Relaxed structures from a DFT study of P on O's site in InGaZnO4 (P2/m); Ga and Zn ordered in rows

They can include metastable forms, forms that only their symmetry keeps from distorting, and reference structures, such as a clean host or a free molecule. Many lattices were held, and may come from another functional. Learned potentials proposed many of the starting structures, and made any amorphous part.

A supercell with the defect (12 Ga, 12 In, 47 O, 1 P and 12 Zn atoms, charge +1), relaxed in r2SCAN:
84
Lattice="1.6403 4.7527 -8.5799 1.5974 -6.6892 -8.6074 -9.9304 5.6838 -0.0275" pbc="T T T"
O -0.088 -0.026 -16.966
O -4.924 2.786 -16.875
O -1.736 0.911 -15.006
O -6.579 3.803 -14.994
Ga -4.94 2.878 -14.793
Zn -0.019 0.012 -14.624
O -3.335 -0.059 -12.801
O -4.977 2.881 -12.823
O -6.652 5.661 -12.836
O 1.555 -2.847 -12.68
O -0.059 -0.025 -12.65
O -1.826 2.761 -12.522
In -5.147 0.855 -12.072
In 1.595 0.908 -11.681
In -6.706 3.773 -11.728
In -0.068 -1.927 -11.597
In -1.729 0.851 -11.615
In -3.417 3.784 -11.559
O -5.111 -1.109 -10.722
O -6.765 1.874 -10.721
O -6.705 7.531 -10.685
O -0.102 -3.849 -10.619
O -1.786 -0.997 -10.611
O -5.075 4.693 -10.615
O 1.587 -0.949 -10.51
O -3.88 1.567 -10.501
O -0.061 1.852 -10.493
O -1.703 4.707 -10.476
P -4.596 1.143 -9.016
Ga -4.971 -1.09 -8.776
Ga -6.709 1.944 -8.762
Zn -8.261 -0.982 -8.701
Zn -6.6 7.577 -8.743
Zn -0.033 -3.795 -8.643
Zn -1.759 -0.977 -8.631
Ga 1.569 -0.943 -8.572
Ga 0.051 1.916 -8.56
Zn -5.011 4.707 -8.628
Ga -3.327 7.554 -8.563
Ga -1.609 4.807 -8.537
O -3.401 -2.039 -8.426
O -6.759 3.793 -8.398
O -0.024 3.791 -8.351
O -0.037 -1.864 -8.265
O -8.253 0.971 -8.343
O -3.232 3.966 -8.259
O -8.287 6.627 -8.347
O -1.472 0.919 -8.222
O -4.952 6.657 -8.226
Zn -2.922 2.118 -8.116
O -4.991 -0.899 -6.493
O -6.573 1.789 -6.53
O -8.358 4.677 -6.452
O -0.039 1.909 -6.374
O -1.668 4.77 -6.39
O 0.062 -3.798 -6.347
O -1.68 -0.954 -6.27
O -4.915 4.763 -6.312
Ga -8.227 0.933 -6.209
Zn -8.269 6.627 -6.166
O -6.548 7.657 -6.168
Ga -0.038 -1.92 -6.142
O -3.163 1.989 -6.135
Zn -6.636 3.737 -6.126
Ga -4.935 6.657 -6.149
Zn -3.39 -1.924 -5.998
Ga -1.563 0.91 -5.99
Zn 0.039 3.843 -6.028
Ga -3.271 3.911 -5.984
Zn -4.91 0.969 -5.941
O -0.104 -1.949 -4.195
O -6.629 3.719 -4.156
O -8.412 6.569 -4.194
O -1.7 0.882 -4.097
O -3.331 3.818 -4.097
O -4.95 0.92 -4.015
In -8.343 4.67 -3.171
In -6.66 1.859 -3.085
In -0.059 1.887 -3.052
In -5.018 4.707 -3.073
In -1.706 -1.007 -2.989
In -3.338 1.884 -2.986
O -0.027 -0.051 -2.029
O -5.019 2.799 -1.923

A supercell with the defect (12 Ga, 12 In, 47 O, 1 P and 12 Zn atoms, charge +1), relaxed in HSE06:
84
Lattice="1.6403 4.7527 -8.5799 1.5974 -6.6892 -8.6074 -9.9304 5.6838 -0.0275" pbc="T T T"
O -0.094 -0.037 -16.976
O -4.921 2.791 -16.88
O -1.736 0.91 -14.997
O -6.573 3.808 -14.985
Ga -4.94 2.876 -14.786
Zn -0.017 0.009 -14.621
O -3.342 -0.049 -12.796
O -4.98 2.869 -12.814
O -6.653 5.659 -12.824
O 1.56 -2.846 -12.672
O -0.048 -0.026 -12.642
O -1.826 2.758 -12.504
In -5.143 0.857 -12.051
In 1.601 0.909 -11.676
In -6.704 3.773 -11.727
In -0.063 -1.929 -11.602
In -1.717 0.846 -11.631
In -3.416 3.793 -11.576
O -5.103 -1.121 -10.725
O -6.775 1.881 -10.72
O -6.7 7.531 -10.689
O -0.102 -3.848 -10.632
O -1.781 -0.994 -10.63
O -5.068 4.692 -10.632
O 1.587 -0.949 -10.517
O -3.901 1.557 -10.481
O -0.057 1.854 -10.506
O -1.701 4.708 -10.489
P -4.62 1.131 -9.01
Ga -4.971 -1.11 -8.791
Ga -6.729 1.953 -8.769
Zn -0.038 -3.794 -8.652
Zn -8.262 -0.981 -8.706
Zn -6.601 7.574 -8.738
Zn -1.753 -0.971 -8.645
Ga 1.566 -0.942 -8.58
Ga 0.043 1.913 -8.576
Zn -5.005 4.707 -8.641
Ga -1.616 4.801 -8.55
Ga -3.324 7.551 -8.577
O -3.401 -2.045 -8.433
O -6.766 3.796 -8.407
O -0.034 3.783 -8.36
O -8.302 6.623 -8.356
O -0.03 -1.862 -8.27
O -8.255 0.975 -8.345
O -3.226 3.96 -8.27
O -1.471 0.927 -8.236
O -4.939 6.658 -8.235
Zn -2.934 2.109 -8.107
O -4.996 -0.911 -6.469
O -6.588 1.794 -6.514
O -0.047 1.903 -6.362
O -8.36 4.677 -6.446
O -1.675 4.766 -6.386
O 0.068 -3.79 -6.338
O -1.665 -0.945 -6.259
O -4.902 4.772 -6.303
Ga -8.228 0.935 -6.198
Zn -8.272 6.629 -6.158
O -6.541 7.659 -6.189
Ga -0.029 -1.916 -6.132
O -3.159 1.992 -6.129
Zn -6.634 3.743 -6.118
Ga -4.93 6.663 -6.147
Zn -3.382 -1.923 -5.996
Ga -1.562 0.913 -5.975
Zn 0.035 3.84 -6.024
Ga -3.269 3.913 -5.975
Zn -4.921 0.966 -5.939
O -0.098 -1.948 -4.184
O -8.397 6.576 -4.177
O -1.698 0.883 -4.088
O -6.628 3.722 -4.144
O -3.33 3.819 -4.094
O -4.95 0.929 -4.008
In -8.34 4.672 -3.167
In -6.659 1.863 -3.085
In -0.056 1.889 -3.054
In -5.014 4.709 -3.08
In -1.703 -1.005 -2.986
In -3.336 1.885 -2.987
O -0.026 -0.048 -2.04
O -5.012 2.802 -1.933

A supercell with the defect (12 Ga, 12 In, 47 O, 1 P and 12 Zn atoms, charge +1), relaxed in PBEsol:
84
Lattice="1.6403 4.7527 -8.5799 1.5974 -6.6892 -8.6074 -9.9304 5.6838 -0.0275" pbc="T T T"
O -0.085 -0.026 -16.964
O -4.927 2.782 -16.875
O -1.733 0.914 -15.009
O -6.583 3.802 -14.999
Ga -4.941 2.878 -14.791
Zn -0.021 0.012 -14.621
O -3.332 -0.061 -12.801
O -4.978 2.884 -12.823
O -6.654 5.66 -12.834
O 1.557 -2.848 -12.68
O -0.059 -0.024 -12.651
O -1.822 2.762 -12.528
In -5.146 0.854 -12.077
In 1.595 0.908 -11.68
In -6.705 3.771 -11.724
In -0.068 -1.927 -11.598
In -1.729 0.853 -11.614
In -3.416 3.782 -11.56
O -5.111 -1.104 -10.722
O -6.76 1.87 -10.719
O -6.703 7.529 -10.684
O -0.103 -3.849 -10.618
O -1.785 -0.997 -10.609
O -5.073 4.693 -10.612
O 1.587 -0.95 -10.51
O -3.879 1.567 -10.51
O -0.063 1.852 -10.493
O -1.705 4.705 -10.479
P -4.599 1.141 -9.019
Ga -4.971 -1.095 -8.773
Ga -6.713 1.946 -8.757
Zn -8.259 -0.981 -8.702
Zn -6.599 7.575 -8.745
Zn -0.034 -3.794 -8.646
Zn -1.757 -0.975 -8.632
Ga 1.568 -0.942 -8.572
Ga 0.049 1.919 -8.56
Zn -5.01 4.709 -8.629
Ga -3.326 7.553 -8.566
Ga -1.609 4.807 -8.538
O -3.396 -2.039 -8.424
O -6.756 3.796 -8.396
O -0.038 -1.865 -8.264
O -8.257 0.971 -8.342
O -0.02 3.795 -8.348
O -3.233 3.965 -8.253
O -8.285 6.63 -8.344
O -1.474 0.919 -8.22
O -4.953 6.657 -8.227
Zn -2.927 2.116 -8.113
O -4.989 -0.9 -6.5
O -6.574 1.792 -6.533
O -8.355 4.677 -6.455
O -0.038 1.912 -6.376
O -1.666 4.772 -6.389
O 0.058 -3.799 -6.348
O -1.68 -0.955 -6.273
O -4.918 4.764 -6.317
Ga -8.228 0.933 -6.207
Zn -8.271 6.627 -6.167
O -6.551 7.656 -6.161
Ga -0.035 -1.92 -6.139
O -3.172 1.985 -6.131
Zn -6.636 3.738 -6.124
Ga -4.933 6.66 -6.147
Zn -3.389 -1.923 -5.999
Ga -1.562 0.911 -5.989
Zn 0.036 3.844 -6.025
Ga -3.273 3.914 -5.985
Zn -4.913 0.967 -5.947
O -0.103 -1.949 -4.192
O -6.63 3.72 -4.158
O -8.415 6.567 -4.197
O -1.699 0.882 -4.096
O -3.331 3.817 -4.098
O -4.951 0.917 -4.021
In -8.342 4.67 -3.168
In -6.659 1.857 -3.088
In -0.057 1.887 -3.051
In -5.019 4.707 -3.072
In -1.706 -1.007 -2.989
In -3.339 1.883 -2.99
O -0.026 -0.05 -2.027
O -5.018 2.799 -1.926

A supercell with the defect (12 Ga, 12 In, 47 O, 1 P and 12 Zn atoms, charge +1), relaxed in RPBE:
84
Lattice="1.6403 4.7527 -8.5799 1.5974 -6.6892 -8.6074 -9.9304 5.6838 -0.0275" pbc="T T T"
O -0.082 -0.015 -16.965
O -4.932 2.789 -16.879
O -1.735 0.915 -15.003
O -6.582 3.8 -14.984
Ga -4.937 2.882 -14.784
Zn -0.02 0.02 -14.617
O -3.333 -0.061 -12.791
O -4.968 2.883 -12.817
O -6.655 5.662 -12.84
O 1.55 -2.854 -12.68
O -0.074 -0.025 -12.647
O -1.83 2.758 -12.524
In -5.15 0.851 -12.057
In 1.591 0.905 -11.685
In -6.707 3.767 -11.734
In -0.075 -1.929 -11.593
In -1.74 0.854 -11.583
In -3.418 3.772 -11.526
O -5.126 -1.083 -10.72
O -6.747 1.86 -10.72
O -6.708 7.532 -10.689
O -0.106 -3.857 -10.617
O -1.792 -1.009 -10.596
O -5.09 4.694 -10.607
O 1.589 -0.955 -10.515
O -3.844 1.584 -10.49
O -0.062 1.85 -10.492
O -1.7 4.706 -10.478
P -4.58 1.148 -8.996
Ga -4.978 -1.076 -8.763
Ga -6.695 1.934 -8.755
Zn -8.257 -0.983 -8.711
Zn -6.592 7.582 -8.748
Zn -0.026 -3.793 -8.646
Zn -1.778 -0.984 -8.616
Ga 1.565 -0.944 -8.579
Ga 0.061 1.921 -8.56
Zn -5.027 4.705 -8.625
Ga -3.332 7.548 -8.567
Ga -1.602 4.819 -8.539
O -3.413 -2.045 -8.431
O -8.249 0.965 -8.353
O -6.764 3.786 -8.399
O -0.016 3.8 -8.351
O -8.275 6.628 -8.354
O -0.042 -1.863 -8.272
O -3.237 3.984 -8.28
O -1.465 0.913 -8.239
O -4.956 6.651 -8.229
Zn -2.891 2.143 -8.131
O -4.989 -0.89 -6.518
O -6.563 1.785 -6.543
O 0.063 -3.803 -6.35
O -0.034 1.913 -6.382
O -8.357 4.676 -6.446
O -1.667 4.775 -6.389
O -1.692 -0.958 -6.281
O -4.924 4.761 -6.313
Ga -8.221 0.932 -6.21
Zn -8.258 6.629 -6.174
O -6.548 7.66 -6.166
Ga -0.04 -1.921 -6.146
O -3.16 1.996 -6.13
Zn -6.639 3.731 -6.129
Ga -4.934 6.659 -6.139
Zn -3.402 -1.924 -5.982
Ga -1.556 0.908 -5.996
Zn -4.888 0.977 -5.961
Zn 0.039 3.846 -6.028
Ga -3.274 3.921 -5.981
O -0.115 -1.954 -4.202
O -6.628 3.719 -4.161
O -8.423 6.568 -4.205
O -1.704 0.877 -4.104
O -3.337 3.817 -4.094
O -4.954 0.9 -4.027
In -8.346 4.668 -3.183
In -6.66 1.851 -3.093
In -5.027 4.707 -3.061
In -1.711 -1.011 -2.997
In -3.344 1.879 -3
In -0.061 1.883 -3.049
O -0.029 -0.057 -2.034
O -5.026 2.792 -1.928
